Relaxed structures from a DFT study of Si(OEt)4 adsorbed on a free monolayer of MoS2

They can include metastable forms and reference structures, such as a clean host or a free molecule. Learned potentials proposed many of the starting structures, and made any amorphous part.

A slab (C8H20Mo16O4S32Si), relaxed in r2SCAN+rVV10 with the first atom held:
81
Lattice="12.6927 0 0 -6.3464 10.9922 0 0 0 27" pbc="T T F"
S 1.587 0.916 5
S 4.76 0.916 4.997
S 7.934 0.918 4.995
S 11.107 0.919 4.994
S 0.001 3.664 4.998
S 3.172 3.663 4.998
S 6.346 3.663 4.994
S 9.522 3.664 4.996
S -1.583 6.41 4.995
S 1.586 6.409 4.995
S 4.76 6.409 4.989
S 7.935 6.412 4.988
S -3.173 9.162 4.995
S -0.001 9.16 4.994
S 3.173 9.16 4.989
S 6.349 9.162 4.99
Mo 4.76 4.581 6.55
Mo 7.934 4.581 6.546
Mo -3.172 7.328 6.546
Mo 3.176 7.326 6.545
Mo 6.346 7.328 6.543
Mo 1.587 10.077 6.546
Mo 4.762 10.077 6.544
Mo -0.001 1.832 6.553
Mo 3.174 1.832 6.554
Mo 6.348 1.832 6.551
Mo 9.521 1.832 6.552
Mo -1.586 4.58 6.553
Mo 1.587 4.58 6.554
Mo 0.002 7.328 6.551
Mo -4.761 10.074 6.553
Mo -1.585 10.076 6.551
S 1.585 0.915 8.107
S 4.763 0.915 8.107
S 7.934 0.914 8.106
S 11.106 0.912 8.108
S 0 3.664 8.11
S 3.176 3.665 8.109
S 6.348 3.666 8.105
S 9.518 3.666 8.108
S -1.586 6.413 8.105
S 1.591 6.415 8.107
S 4.764 6.414 8.104
S 7.931 6.416 8.093
S -3.171 9.156 8.106
S 0.003 9.161 8.107
S 3.175 9.159 8.091
S 6.34 9.154 8.103
H -4.82 9.867 10.356
H 3.8 7.944 10.599
H 7.345 5.263 10.652
H -3.381 6.844 10.674
H 3.188 0.683 10.837
H 2.932 10.312 10.794
O 6.693 7.117 11.16
H 0.812 0.161 11.335
C -4.78 10.358 11.336
H 1.76 9.117 11.371
C 7.504 5.977 11.465
C 3.814 8.502 11.542
H -2.649 10.126 11.528
C 8.969 6.339 11.581
C 2.739 9.562 11.563
C -3.4 10.917 11.585
H -3.122 5.437 11.72
O 5.09 9.128 11.69
Si 6.401 8.32 12.216
H 7.145 5.518 12.391
H -3.55 7.006 12.428
H 3.657 7.78 12.353
O -5.098 9.413 12.358
H 2.71 10.065 12.531
H 3.001 0.384 12.573
O 6.216 7.617 13.669
H 4.509 9.629 14.359
C 6.141 8.328 14.905
H 6.895 9.122 14.917
H 4.008 8.105 15.113
C 4.756 8.899 15.132
H 6.394 7.612 15.69
H 4.706 9.397 16.102

The free adsorbate (C8H20O4Si), relaxed in r2SCAN+rVV10:
33
C8H20O4Si
Si -0.285 0.177 0.014
C -3 -1.429 -1.274
C -2.847 0.009 -0.825
O -1.51 0.475 -1.01
H -2.373 -2.09 -0.672
H -2.71 -1.535 -2.32
H -4.038 -1.751 -1.169
H -3.132 0.121 0.226
H -3.488 0.666 -1.418
C 0.978 1.015 3.042
C -0.164 0.077 2.712
O -0.835 0.468 1.513
H 1.446 0.724 3.984
H 1.737 0.991 2.258
H 0.615 2.039 3.14
H 0.196 -0.951 2.61
H -0.916 0.094 3.505
C 1.207 -3.39 -0.817
C 0.898 -1.946 -1.129
O 0.26 -1.354 0.003
H 1.866 -3.46 0.049
H 0.291 -3.939 -0.596
H 1.701 -3.865 -1.667
H 1.814 -1.391 -1.358
H 0.236 -1.873 -2.001
C 2.172 3.085 -1.061
C 0.83 2.527 -0.651
O 0.954 1.117 -0.459
H 2.51 2.621 -1.988
H 2.104 4.163 -1.216
H 2.919 2.893 -0.289
H 0.488 2.993 0.281
H 0.075 2.722 -1.419
